Relaxed point defects in InGaAsP (R3m)

Each is one defect in a periodic cell, named by the atoms that it adds and removes. Nearby atoms may have rearranged, and its site needn't be the most stable one. Unless it was free, the lattice is the bulk crystal's, which may come from another functional.

Ti in place of one In atom (As12Ga12In11P12Ti, charge +1), relaxed in r2SCAN+rVV10:
48
Lattice="-8.1306 2.3471 -6.7053 -2.0326 -8.2149 -6.7053 -10.1633 1.1736 6.7053" pbc="T T T"
Ti -10.107 -5.837 -13.314
P -10.151 -5.863 -10.863
Ga -10.175 -3.495 -10.16
As -3.877 -7.167 -7.74
As -6.15 -3.55 -7.734
As -14.286 -3.513 -7.738
As -10.174 -3.45 -7.722
As -8.148 0.225 -7.741
In -16.289 -4.722 -6.683
In -8.198 -4.734 -6.722
In -4.094 -4.73 -6.732
In -12.226 -4.647 -6.722
In -14.228 -1.17 -6.7
In -6.142 -1.178 -6.733
In -10.144 -1.098 -6.693
P -12.192 -4.68 -4.172
P -8.154 -4.711 -4.168
P -4.086 -4.701 -4.176
P -14.231 -1.173 -4.159
P -10.162 -1.163 -4.151
P -6.114 -1.186 -4.177
P -12.186 2.34 -4.151
P -16.251 -4.7 -4.132
P -18.298 -1.161 -4.134
Ga -14.201 -5.876 -3.51
Ga -10.171 -5.873 -3.505
Ga -6.11 -5.874 -3.471
Ga -8.138 -2.358 -3.474
Ga -4.074 -2.351 -3.497
Ga -16.259 -2.344 -3.461
Ga -12.195 -2.336 -3.463
Ga -6.078 1.15 -3.452
Ga -14.221 1.171 -3.463
Ga -10.158 1.174 -3.437
As -4.071 -2.347 -1.054
As -10.271 -5.933 -1.014
As -8.157 -2.402 -1.036
As -12.217 -2.345 -1.028
As -6.044 1.129 -1.015
As -14.235 1.158 -1.027
As -10.112 1.206 -1.005
In -10.207 -3.535 0.018
In -12.171 0.014 -0.032
In -8.108 -0.05 -0.021
In -3.99 -0.018 0.012
P -12.201 -0.001 2.517
P -8.118 -0.003 2.528
Ga -10.159 -1.144 3.192

Ti in place of one In atom (As12Ga12In11P12Ti, charge -1, atomic moments summing to 1.5 μB), loosely relaxed in r2SCAN+rVV10:
48
Lattice="-8.1306 2.3471 -6.7053 -2.0326 -8.2149 -6.7053 -10.1633 1.1736 6.7053" pbc="T T T"
Ti -10.124 -5.846 -13.36
P -10.151 -5.855 -10.896
Ga -10.152 -3.546 -10.145
As -3.978 -7.114 -7.74
As -14.228 -3.535 -7.737
As -10.169 -3.487 -7.705
As -6.094 -3.52 -7.729
As -8.149 0.109 -7.739
In -4.076 -4.76 -6.742
In -16.292 -4.682 -6.726
In -12.194 -4.698 -6.699
In -8.139 -4.699 -6.725
In -6.157 -1.152 -6.743
In -10.143 -1.129 -6.716
P -16.27 -4.698 -4.168
P -12.205 -4.692 -4.156
P -8.119 -4.686 -4.178
P -4.057 -4.711 -4.176
P -18.298 -1.179 -4.167
P -14.235 -1.175 -4.171
P -10.166 -1.152 -4.163
P -6.106 -1.154 -4.177
P -12.175 2.334 -4.162
Ga -14.24 -5.864 -3.459
Ga -10.143 -5.858 -3.456
Ga -6.086 -5.868 -3.475
Ga -16.265 -2.351 -3.46
Ga -4.081 -2.356 -3.485
Ga -12.188 -2.343 -3.466
Ga -8.124 -2.332 -3.477
Ga -14.218 1.181 -3.467
Ga -10.121 1.197 -3.431
Ga -6.119 1.203 -3.441
As -10.219 -5.9 -1.03
As -12.21 -2.36 -1.03
As -4.082 -2.354 -1.043
As -8.142 -2.342 -1.032
As -14.245 1.171 -1.031
As -10.184 1.161 -0.991
As -6.074 1.152 -1.001
In -10.169 -3.553 -0.02
In -6.109 -3.528 -0.015
In -12.23 -0.019 -0.002
In -8.133 -0.001 0.005
In -4.018 -0.001 -0.012
P -12.216 -0.008 2.533
P -8.135 -0.013 2.549
Ga -10.17 -1.185 3.247

Ti in place of one In atom (As12Ga12In11P12Ti, charge -3), loosely relaxed in r2SCAN+rVV10:
48
Lattice="-8.1306 2.3471 -6.7053 -2.0326 -8.2149 -6.7053 -10.1633 1.1736 6.7053" pbc="T T T"
Ti -10.052 -5.803 -12.652
Ga -10.112 -3.589 -10.924
P -10.506 -6.013 -10.362
As -10.126 -3.45 -7.988
As -14.178 -3.517 -7.741
As -6.14 -3.516 -7.736
As -3.733 -7.224 -7.562
As -8.137 0.393 -7.564
In -4.124 -4.768 -6.766
In -8.233 -4.718 -6.771
In -12.062 -4.646 -6.762
In -16.228 -4.642 -6.676
In -10.069 -1.189 -6.749
In -6.194 -1.145 -6.747
P -12.131 -4.715 -4.162
P -8.126 -4.68 -4.161
P -4.109 -4.645 -4.214
P -10.22 -1.24 -4.167
P -6.088 -1.208 -4.198
P -12.319 2.356 -4.19
P -16.092 -4.665 -4.112
P -14.222 -1.159 -4.146
P -18.204 -1.032 -4.13
Ga -6.144 1.291 -4.06
Ga -6.08 -5.833 -3.482
Ga -16.232 -2.315 -3.465
Ga -8.099 -2.329 -3.477
Ga -14.304 1.205 -3.46
Ga -12.207 -2.394 -3.444
Ga -4.109 -2.36 -3.428
Ga -10.455 1.04 -3.413
Ga -14.121 -5.851 -3.342
Ga -10.128 -5.839 -3.327
As -6.041 1.212 -1.282
As -12.205 -2.366 -0.99
As -8.101 -2.295 -1.037
As -4.036 -2.326 -0.99
As -14.261 1.197 -1.002
As -10.267 1.142 -0.941
As -10.274 -5.933 -0.838
In -8.055 0.106 -0.08
In -4.041 0.099 -0.076
In -10.106 -3.511 0.009
In -6.081 -3.507 -0.005
In -12.278 -0.031 0.1
P -8.144 0.078 2.526
P -12.221 0.005 2.634
Ga -10.124 -1.076 3.357

Ti in place of one In atom (As12Ga12In11P12Ti, charge -2, atomic moments summing to 2 μB), loosely relaxed in r2SCAN+rVV10:
48
Lattice="-8.1306 2.3471 -6.7053 -2.0326 -8.2149 -6.7053 -10.1633 1.1736 6.7053" pbc="T T T"
Ti -10.148 -5.863 -13.186
P -10.199 -5.882 -10.758
Ga -10.152 -3.531 -10.18
As -14.249 -3.53 -7.754
As -6.114 -3.533 -7.758
As -3.908 -7.133 -7.72
As -10.168 -3.46 -7.722
As -8.126 0.177 -7.722
In -4.09 -4.758 -6.756
In -6.16 -1.167 -6.758
In -16.322 -4.674 -6.74
In -12.197 -4.675 -6.72
In -8.161 -4.715 -6.744
In -10.105 -1.101 -6.714
P -16.266 -4.694 -4.179
P -12.195 -4.708 -4.177
P -8.1 -4.676 -4.189
P -4.057 -4.692 -4.188
P -18.294 -1.175 -4.179
P -14.222 -1.171 -4.17
P -10.17 -1.163 -4.157
P -6.094 -1.163 -4.189
P -12.198 2.339 -4.156
Ga -14.239 -5.853 -3.453
Ga -6.078 -5.852 -3.496
Ga -10.132 -5.845 -3.456
Ga -12.186 -2.363 -3.476
Ga -4.082 -2.353 -3.478
Ga -16.263 -2.347 -3.49
Ga -8.108 -2.332 -3.498
Ga -14.24 1.19 -3.477
Ga -6.109 1.195 -3.476
Ga -10.17 1.175 -3.424
As -8.147 -2.361 -1.051
As -10.296 -5.945 -1.01
As -4.077 -2.355 -1.03
As -12.209 -2.35 -1.029
As -6.048 1.135 -1.018
As -14.235 1.163 -1.03
As -10.18 1.164 -0.978
In -10.174 -3.585 -0.036
In -6.107 -3.526 -0.015
In -12.223 -0.017 0.023
In -8.115 -0.012 -0.015
In -3.974 0.011 -0.007
P -12.22 -0.014 2.549
P -8.14 0.012 2.527
Ga -10.153 -1.188 3.251

Ti in place of one In atom (As12Ga12In11P12Ti, atomic moments summing to 0.8 μB), relaxed in r2SCAN+rVV10:
48
Lattice="-8.1306 2.3471 -6.7053 -2.0326 -8.2149 -6.7053 -10.1633 1.1736 6.7053" pbc="T T T"
Ti -10.11 -5.83 -13.304
P -10.159 -5.852 -10.849
Ga -10.166 -3.506 -10.15
As -3.932 -7.186 -7.747
As -14.256 -3.521 -7.739
As -10.163 -3.458 -7.717
As -6.117 -3.528 -7.734
As -8.191 0.202 -7.749
In -4.085 -4.769 -6.745
In -16.291 -4.698 -6.718
In -12.202 -4.66 -6.72
In -8.165 -4.707 -6.724
In -10.161 -1.102 -6.713
In -6.179 -1.147 -6.747
P -16.263 -4.691 -4.158
P -12.193 -4.681 -4.174
P -8.144 -4.694 -4.171
P -4.077 -4.701 -4.184
P -18.302 -1.161 -4.158
P -14.237 -1.169 -4.168
P -10.171 -1.153 -4.164
P -6.117 -1.165 -4.186
P -12.194 2.345 -4.167
Ga -14.224 -5.865 -3.489
Ga -10.159 -5.859 -3.487
Ga -6.103 -5.867 -3.472
Ga -16.269 -2.341 -3.465
Ga -12.197 -2.336 -3.465
Ga -8.138 -2.338 -3.476
Ga -4.082 -2.347 -3.505
Ga -14.231 1.182 -3.47
Ga -10.162 1.187 -3.449
Ga -6.096 1.18 -3.448
As -4.097 -2.357 -1.062
As -10.247 -5.915 -1.026
As -8.157 -2.366 -1.038
As -12.222 -2.349 -1.03
As -14.256 1.165 -1.035
As -10.152 1.195 -1.014
As -6.066 1.155 -1.013
In -10.193 -3.542 -0.013
In -6.117 -3.522 -0.006
In -12.209 0.006 -0.034
In -8.126 -0.016 -0.022
In -4.022 -0.018 -0.013
P -12.213 0.004 2.508
P -8.13 0.008 2.523
Ga -10.173 -1.153 3.212

Ti in place of one In atom (As12Ga12In11P12Ti, charge +1), relaxed in HSE06:
48
Lattice="-8.1306 2.3471 -6.7053 -2.0326 -8.2149 -6.7053 -10.1633 1.1736 6.7053" pbc="T T T"
Ti -10.114 -5.84 -13.302
P -10.154 -5.859 -10.866
Ga -10.169 -3.486 -10.167
As -3.867 -7.164 -7.725
As -14.283 -3.52 -7.727
As -10.17 -3.451 -7.725
As -6.135 -3.54 -7.719
As -8.138 0.233 -7.728
In -16.305 -4.723 -6.69
In -12.215 -4.654 -6.72
In -8.188 -4.727 -6.723
In -4.081 -4.732 -6.727
In -14.228 -1.17 -6.7
In -6.138 -1.166 -6.726
In -10.142 -1.094 -6.7
P -12.198 -4.686 -4.171
P -8.153 -4.705 -4.173
P -4.088 -4.706 -4.179
P -14.233 -1.173 -4.16
P -10.163 -1.168 -4.162
P -6.115 -1.189 -4.179
P -12.186 2.344 -4.163
P -16.25 -4.701 -4.146
P -18.288 -1.162 -4.149
Ga -14.204 -5.878 -3.497
Ga -10.173 -5.875 -3.511
Ga -6.114 -5.874 -3.466
Ga -8.141 -2.357 -3.465
Ga -4.074 -2.354 -3.499
Ga -16.256 -2.347 -3.454
Ga -12.196 -2.339 -3.467
Ga -14.221 1.174 -3.468
Ga -6.075 1.15 -3.463
Ga -10.164 1.17 -3.448
As -4.066 -2.347 -1.054
As -10.297 -5.948 -1.017
As -8.16 -2.394 -1.02
As -12.216 -2.349 -1.029
As -6.041 1.133 -1.022
As -14.242 1.161 -1.029
As -10.118 1.2 -1.011
In -10.213 -3.546 0.012
In -12.177 0.013 -0.032
In -8.106 -0.037 -0.015
In -3.986 -0.02 0.006
P -12.2 0.001 2.519
P -8.127 -0.009 2.536
Ga -10.165 -1.148 3.204

Ti in place of one In atom (As12Ga12In11P12Ti, atomic moments summing to 0.9 μB), relaxed in HSE06:
48
Lattice="-8.1306 2.3471 -6.7053 -2.0326 -8.2149 -6.7053 -10.1633 1.1736 6.7053" pbc="T T T"
Ti -10.12 -5.833 -13.309
P -10.155 -5.847 -10.841
Ga -10.165 -3.499 -10.155
As -3.936 -7.153 -7.741
As -14.253 -3.525 -7.736
As -10.165 -3.464 -7.716
As -6.11 -3.521 -7.728
As -8.167 0.184 -7.744
In -4.083 -4.76 -6.743
In -16.299 -4.694 -6.718
In -12.201 -4.669 -6.715
In -8.155 -4.702 -6.725
In -10.153 -1.102 -6.719
In -6.171 -1.146 -6.744
P -16.262 -4.693 -4.168
P -12.203 -4.688 -4.171
P -8.143 -4.692 -4.176
P -4.08 -4.701 -4.188
P -18.297 -1.163 -4.17
P -14.24 -1.168 -4.17
P -10.172 -1.156 -4.173
P -6.119 -1.169 -4.189
P -12.192 2.344 -4.175
Ga -14.23 -5.871 -3.481
Ga -10.163 -5.86 -3.487
Ga -6.104 -5.868 -3.476
Ga -16.268 -2.345 -3.465
Ga -12.199 -2.339 -3.472
Ga -8.141 -2.338 -3.472
Ga -4.083 -2.348 -3.502
Ga -14.231 1.183 -3.473
Ga -10.158 1.186 -3.451
Ga -6.095 1.176 -3.456
As -4.09 -2.351 -1.055
As -10.253 -5.916 -1.028
As -12.22 -2.357 -1.033
As -8.156 -2.356 -1.028
As -14.259 1.173 -1.034
As -10.163 1.188 -1.012
As -6.066 1.156 -1.017
In -10.192 -3.546 -0.015
In -6.117 -3.523 -0.007
In -12.216 0 -0.03
In -8.127 -0.006 -0.013
In -4.014 -0.009 -0.016
P -12.213 0.001 2.511
P -8.139 0.003 2.533
Ga -10.177 -1.161 3.221

Ti in place of one In atom (As12Ga12In11P12Ti, charge -1, atomic moments summing to 1.6 μB), loosely relaxed in HSE06:
48
Lattice="-8.1306 2.3471 -6.7053 -2.0326 -8.2149 -6.7053 -10.1633 1.1736 6.7053" pbc="T T T"
Ti -10.136 -5.853 -13.316
P -10.162 -5.866 -10.839
Ga -10.16 -3.543 -10.153
As -3.967 -7.124 -7.735
As -14.23 -3.528 -7.735
As -10.163 -3.493 -7.71
As -6.088 -3.516 -7.741
As -8.152 0.124 -7.736
In -4.077 -4.76 -6.74
In -16.3 -4.67 -6.731
In -12.193 -4.692 -6.704
In -8.127 -4.692 -6.727
In -6.159 -1.151 -6.742
In -10.136 -1.128 -6.718
P -16.271 -4.696 -4.18
P -12.198 -4.7 -4.168
P -8.12 -4.689 -4.183
P -4.065 -4.7 -4.182
P -18.302 -1.183 -4.18
P -14.228 -1.173 -4.165
P -10.169 -1.169 -4.167
P -6.105 -1.169 -4.184
P -12.197 2.339 -4.169
Ga -14.245 -5.859 -3.453
Ga -10.141 -5.852 -3.453
Ga -6.088 -5.869 -3.477
Ga -12.191 -2.352 -3.463
Ga -16.266 -2.349 -3.476
Ga -8.126 -2.339 -3.476
Ga -4.072 -2.349 -3.482
Ga -14.231 1.181 -3.464
Ga -10.143 1.187 -3.449
Ga -6.115 1.19 -3.45
As -10.24 -5.913 -1.033
As -12.202 -2.358 -1.02
As -4.077 -2.353 -1.035
As -8.139 -2.346 -1.028
As -14.241 1.175 -1.02
As -10.172 1.168 -1.007
As -6.076 1.161 -1.007
In -10.164 -3.567 -0.025
In -6.108 -3.527 -0.007
In -12.218 -0.013 0.002
In -8.128 0 0.002
In -4.014 0.003 -0.014
P -12.201 -0.003 2.538
P -8.136 0.004 2.539
Ga -10.162 -1.192 3.251

Ti in place of one In atom (As12Ga12In11P12Ti, charge -3), relaxed in HSE06:
48
Lattice="-8.1306 2.3471 -6.7053 -2.0326 -8.2149 -6.7053 -10.1633 1.1736 6.7053" pbc="T T T"
Ti -10.08 -5.816 -12.639
Ga -10.111 -3.596 -10.927
P -10.501 -6.02 -10.363
As -10.116 -3.437 -7.999
As -14.164 -3.529 -7.726
As -6.138 -3.515 -7.735
As -3.749 -7.225 -7.555
As -8.15 0.383 -7.565
In -4.115 -4.777 -6.762
In -8.237 -4.719 -6.786
In -12.037 -4.638 -6.761
In -16.248 -4.632 -6.684
In -10.066 -1.187 -6.745
In -6.203 -1.133 -6.747
P -12.132 -4.726 -4.168
P -8.139 -4.687 -4.183
P -4.107 -4.658 -4.207
P -10.218 -1.242 -4.165
P -6.098 -1.203 -4.198
P -14.216 -1.147 -4.157
P -12.31 2.36 -4.19
P -16.095 -4.666 -4.124
P -18.203 -1.04 -4.133
Ga -6.147 1.292 -4.077
Ga -6.092 -5.828 -3.472
Ga -12.207 -2.401 -3.452
Ga -16.224 -2.314 -3.469
Ga -8.101 -2.341 -3.47
Ga -14.302 1.218 -3.46
Ga -4.112 -2.362 -3.438
Ga -10.449 1.039 -3.408
Ga -14.126 -5.845 -3.328
Ga -10.13 -5.839 -3.311
As -6.029 1.216 -1.29
As -12.199 -2.372 -0.992
As -8.106 -2.277 -1.023
As -4.025 -2.322 -0.996
As -14.258 1.201 -0.995
As -10.251 1.152 -0.937
As -10.307 -5.947 -0.83
In -8.038 0.125 -0.076
In -4.039 0.102 -0.072
In -10.109 -3.529 0.009
In -6.078 -3.505 -0.014
In -12.268 -0.032 0.098
P -8.151 0.085 2.524
P -12.218 0.01 2.64
Ga -10.123 -1.082 3.362

Ti in place of one In atom (As12Ga12In11P12Ti, charge -2, atomic moments summing to 0.9 μB), loosely relaxed in HSE06:
48
Lattice="-8.1306 2.3471 -6.7053 -2.0326 -8.2149 -6.7053 -10.1633 1.1736 6.7053" pbc="T T T"
Ti -10.141 -5.588 -12.95
Ga -10.118 -3.605 -10.992
P -10.214 -6.157 -10.615
As -10.157 -3.473 -8.041
As -3.886 -7.093 -7.711
As -14.266 -3.525 -7.711
As -6.146 -3.453 -7.729
As -8.164 0.397 -7.607
In -12.105 -4.606 -6.78
In -8.241 -4.624 -6.77
In -10.054 -1.201 -6.791
In -16.345 -4.655 -6.698
In -4.142 -4.714 -6.727
P -12.223 -4.717 -4.2
P -8.156 -4.674 -4.188
P -4.159 -4.682 -4.175
P -10.196 -1.259 -4.198
P -14.222 -1.169 -4.16
P -6.064 -1.192 -4.193
P -16.291 -4.683 -4.135
P -18.218 -1.022 -4.142
P -12.161 2.322 -4.115
Ga -14.252 -5.881 -3.452
Ga -6.13 -5.843 -3.457
Ga -12.212 -2.394 -3.465
Ga -4.085 -2.382 -3.451
Ga -16.278 -2.287 -3.461
Ga -8.106 -2.333 -3.478
Ga -10.164 -5.826 -3.421
Ga -10.208 1.003 -3.368
Ga -6.07 1.088 -3.388
Ga -14.21 1.19 -3.444
As -10.294 -5.838 -0.969
As -4.036 -2.353 -1.005
As -12.226 -2.345 -1.008
As -8.11 -2.293 -1.037
As -14.231 1.193 -0.996
As -10.183 1.169 -0.931
As -5.984 1.17 -0.943
In -16.369 0.108 -0.053
In -10.141 -3.471 0.013
In -6.097 -3.506 -0.007
In -8.082 0.042 0.022
In -3.93 -0.007 0.045
In -12.226 -0.014 0.061
P -12.205 -0.023 2.593
P -8.091 0.06 2.572
Ga -10.093 -1.089 3.365
